Relaxed structures: Fm-3m Al(100) on P6/mmm HfB2(11-20)

12 cells of Al(100) on 5 of HfB2(11-20), with [02-1] along [1-10-2]; the film is strained by +1.7% and −2.3% in the plane and +0.6% along its normal. The learned potential PET-MAD placed the film on the substrate, for up to three pairs of terminations. DFT then relaxed up to 6 Å on each side of the interface, with the rest of the substrate held and the rest of the film rigid, and the same atoms of each slab alone.

The interface (Al72B80Hf40), relaxed in r2SCAN+rVV10:
192
Lattice="-6.9507 5.4261 0 -3.4754 -10.8522 0 0 0 38.4" pbc="T T F"
Hf -3.475 -8.14 7.579
Hf -6.95 -2.714 7.579
Hf -3.475 -2.714 7.579
Hf -6.95 2.712 7.579
Hf -3.475 2.712 7.579
B -8.687 -6.3 7.655
B -5.211 -6.3 7.655
B -8.689 -4.559 7.659
B -5.214 -4.559 7.659
B -1.738 -4.559 7.659
B -8.687 -0.874 7.655
B -5.211 -0.874 7.655
B -1.736 -0.874 7.655
B -5.214 0.867 7.659
B -1.738 0.867 7.659
B -5.213 -9.042 9.166
B -5.212 -7.237 9.169
Hf -6.95 -5.427 9.159
Hf -3.474 -5.427 9.159
B -8.688 -3.616 9.166
B -5.213 -3.616 9.166
B -1.738 -3.616 9.166
B -8.687 -1.811 9.169
B -5.212 -1.811 9.169
B -1.736 -1.811 9.169
Hf -6.949 0 9.159
Hf -3.474 -0.001 9.159
B -5.213 1.81 9.166
B -5.212 3.615 9.169
Hf -6.95 5.426 9.159
Hf -3.476 -8.138 10.726
B -8.687 -6.332 10.746
B -5.212 -6.332 10.746
B -8.688 -4.521 10.747
B -5.212 -4.521 10.747
B -1.737 -4.521 10.747
Hf -6.951 -2.712 10.726
Hf -3.476 -2.712 10.726
B -8.687 -0.906 10.746
B -5.212 -0.906 10.746
B -1.736 -0.906 10.746
B -5.212 0.905 10.747
B -1.737 0.905 10.747
Hf -6.951 2.714 10.726
Hf -3.476 2.714 10.726
B -5.213 -9.043 12.302
B -5.213 -7.235 12.302
Hf -6.951 -5.426 12.302
Hf -3.475 -5.426 12.302
B -8.688 -3.617 12.302
B -5.213 -3.617 12.302
B -1.738 -3.617 12.302
B -8.688 -1.809 12.302
B -5.213 -1.809 12.302
B -1.738 -1.809 12.302
Hf -6.951 0 12.302
Hf -3.475 0 12.302
Hf 0 0 12.302
B -5.213 1.809 12.302
B -5.213 3.617 12.302
Hf -3.473 -8.139 13.863
B -8.686 -6.329 13.868
B -5.212 -6.329 13.864
B -8.691 -4.522 13.869
B -5.215 -4.521 13.868
B -1.739 -4.521 13.867
Hf -6.952 -2.713 13.868
Hf -3.475 -2.712 13.864
B -8.687 -0.904 13.867
B -5.211 -0.904 13.867
B -1.735 -0.904 13.868
B -5.213 0.905 13.868
B -1.738 0.904 13.865
Hf -6.949 2.715 13.868
Hf -3.478 2.714 13.863
B -5.214 -9.046 15.42
B -5.212 -7.231 15.42
Hf -6.952 -5.421 15.438
Hf -3.478 -5.427 15.431
B -8.691 -3.618 15.435
B -5.219 -3.619 15.433
B -1.738 -3.619 15.429
B -8.686 -1.807 15.431
B -5.212 -1.805 15.43
B -1.731 -1.805 15.433
Hf -6.95 0.001 15.43
Hf -3.471 0.003 15.432
B -5.215 1.809 15.432
B -5.211 3.621 15.435
Hf -6.95 5.423 15.439
Hf -6.94 -8.143 16.985
Hf -3.486 -8.133 16.987
B -8.691 -6.316 17.023
B -5.208 -6.315 17.005
B -8.69 -4.532 17.022
B -5.209 -4.537 17.013
B -1.749 -4.532 17.004
Hf -6.952 -2.719 17.034
Hf -3.475 -2.712 16.975
B -8.698 -0.896 17.008
B -5.198 -0.892 17.006
B -1.741 -0.886 17.014
B -5.2 0.898 17.009
B -1.743 0.893 17.008
Hf -6.947 2.722 17.035
B -5.208 -9.026 18.504
B -5.219 -7.244 18.503
B -8.704 -3.583 18.542
B -5.217 -3.605 18.522
B -1.737 -3.591 18.493
B -8.703 -1.835 18.503
B -5.211 -1.835 18.495
B -1.735 -1.82 18.518
Hf -6.947 0 18.542
B -5.194 1.84 18.506
B -5.199 3.589 18.543
Hf -10.41 -5.396 18.6
Hf -6.97 -5.447 18.589
Hf -3.471 -5.435 18.647
Hf -3.477 0.012 18.654
Al -3.479 -2.725 19.783
Al -3.638 -8.165 19.883
Al -6.8 -8.089 19.866
Al -8.265 -1.323 20.648
Al -5.532 -4.231 20.698
Al -1.38 -4.029 20.653
Al -5.55 -1.4 20.662
Al -1.443 -1.222 20.68
Al -5.603 1.313 20.655
Al -8.366 -4.109 20.77
Al -5.542 4.113 20.777
Al -3.76 -6.007 21.533
Al -3.082 0.668 21.544
Al -3.571 -10.338 22.406
Al -5.231 -8.042 22.428
Al -7.032 -5.833 22.572
Al -6.587 -2.915 22.772
Al -9.296 -2.442 22.831
Al -4.606 2.463 22.837
Al -7.319 2.961 22.774
Al -3.963 -3.885 22.953
Al -2.984 -1.479 22.956
Al -5.56 -0.281 22.987
Al -8.321 0.325 22.993
Al -3.963 -8.639 24.824
Al -6.458 -7.594 24.846
Al -3.164 -5.9 24.793
Al -5.673 -4.876 24.842
Al -8.285 -4.088 24.775
Al -1.249 -0.494 24.821
Al -3.769 0.521 24.797
Al -5.599 4.147 24.759
Al -2.132 -3.177 24.904
Al -4.808 -2.194 24.907
Al -7.431 -1.356 24.889
Al -6.453 1.411 24.886
Al -4.771 -6.754 26.868
Al -7.378 -5.85 26.868
Al -9.984 -4.946 26.868
Al -3.902 -4.041 26.868
Al -6.509 -3.137 26.868
Al -9.115 -2.233 26.868
Al -3.034 -1.328 26.868
Al -5.64 -0.424 26.868
Al -8.247 0.48 26.868
Al -2.165 1.385 26.868
Al -4.771 2.289 26.868
Al -7.378 3.194 26.868
Al -3.903 -8.561 28.887
Al -6.51 -7.656 28.887
Al -3.034 -5.848 28.887
Al -5.641 -4.943 28.887
Al -8.247 -4.039 28.887
Al -2.165 -3.135 28.887
Al -4.772 -2.23 28.887
Al -7.378 -1.326 28.887
Al -1.296 -0.422 28.887
Al -3.903 0.483 28.887
Al -6.51 1.387 28.887
Al -5.641 4.1 28.887
Al -4.772 -6.754 30.923
Al -7.379 -5.85 30.923
Al -9.985 -4.946 30.923
Al -3.904 -4.041 30.923
Al -6.51 -3.137 30.923
Al -9.117 -2.233 30.923
Al -3.035 -1.328 30.923
Al -5.641 -0.424 30.923
Al -8.248 0.48 30.923
Al -2.166 1.385 30.923
Al -4.772 2.289 30.923
Al -7.379 3.193 30.923

The strained slab of Fm-3m Al(100) alone (Al72), relaxed in r2SCAN+rVV10:
72
Lattice="-6.9507 5.4261 0 -3.4754 -10.8522 0 0 0 24" pbc="T T F"
Al -3.89 -8.548 6.936
Al -6.497 -7.644 6.936
Al -3.021 -5.835 6.936
Al -5.628 -4.931 6.936
Al -8.234 -4.026 6.936
Al -2.152 -3.122 6.936
Al -4.759 -2.217 6.936
Al -7.366 -1.313 6.936
Al -1.284 -0.409 6.936
Al -3.89 0.496 6.936
Al -6.497 1.4 6.936
Al -5.628 4.113 6.936
Al -4.759 -6.74 8.962
Al -7.366 -5.835 8.962
Al -9.972 -4.931 8.962
Al -3.89 -4.027 8.962
Al -6.497 -3.122 8.962
Al -9.103 -2.218 8.962
Al -3.021 -1.313 8.962
Al -5.628 -0.409 8.962
Al -8.234 0.495 8.962
Al -2.152 1.4 8.962
Al -4.759 2.304 8.962
Al -7.366 3.208 8.962
Al -3.89 -8.549 11.008
Al -6.497 -7.644 11.008
Al -3.021 -5.836 11.008
Al -5.628 -4.931 11.008
Al -8.234 -4.027 11.008
Al -2.152 -3.123 11.008
Al -4.759 -2.218 11.008
Al -7.365 -1.314 11.008
Al -1.284 -0.409 11.008
Al -3.89 0.495 11.008
Al -6.497 1.399 11.008
Al -5.628 4.112 11.008
Al -4.759 -6.741 13.011
Al -7.366 -5.836 13.011
Al -9.972 -4.932 13.011
Al -3.89 -4.028 13.011
Al -6.497 -3.123 13.011
Al -9.103 -2.219 13.011
Al -3.021 -1.315 13.011
Al -5.628 -0.41 13.011
Al -8.234 0.494 13.011
Al -2.152 1.399 13.011
Al -4.759 2.303 13.011
Al -7.366 3.207 13.011
Al -3.891 -8.547 15.031
Al -6.497 -7.643 15.031
Al -3.022 -5.834 15.031
Al -5.628 -4.93 15.031
Al -8.235 -4.025 15.031
Al -2.153 -3.121 15.031
Al -4.76 -2.217 15.031
Al -7.366 -1.312 15.031
Al -1.284 -0.408 15.031
Al -3.891 0.496 15.031
Al -6.497 1.401 15.031
Al -5.628 4.114 15.031
Al -4.76 -6.741 17.067
Al -7.367 -5.836 17.067
Al -9.973 -4.932 17.067
Al -3.891 -4.028 17.067
Al -6.498 -3.123 17.067
Al -9.104 -2.219 17.067
Al -3.022 -1.315 17.067
Al -5.629 -0.41 17.067
Al -8.235 0.494 17.067
Al -2.154 1.399 17.067
Al -4.76 2.303 17.067
Al -7.367 3.207 17.067
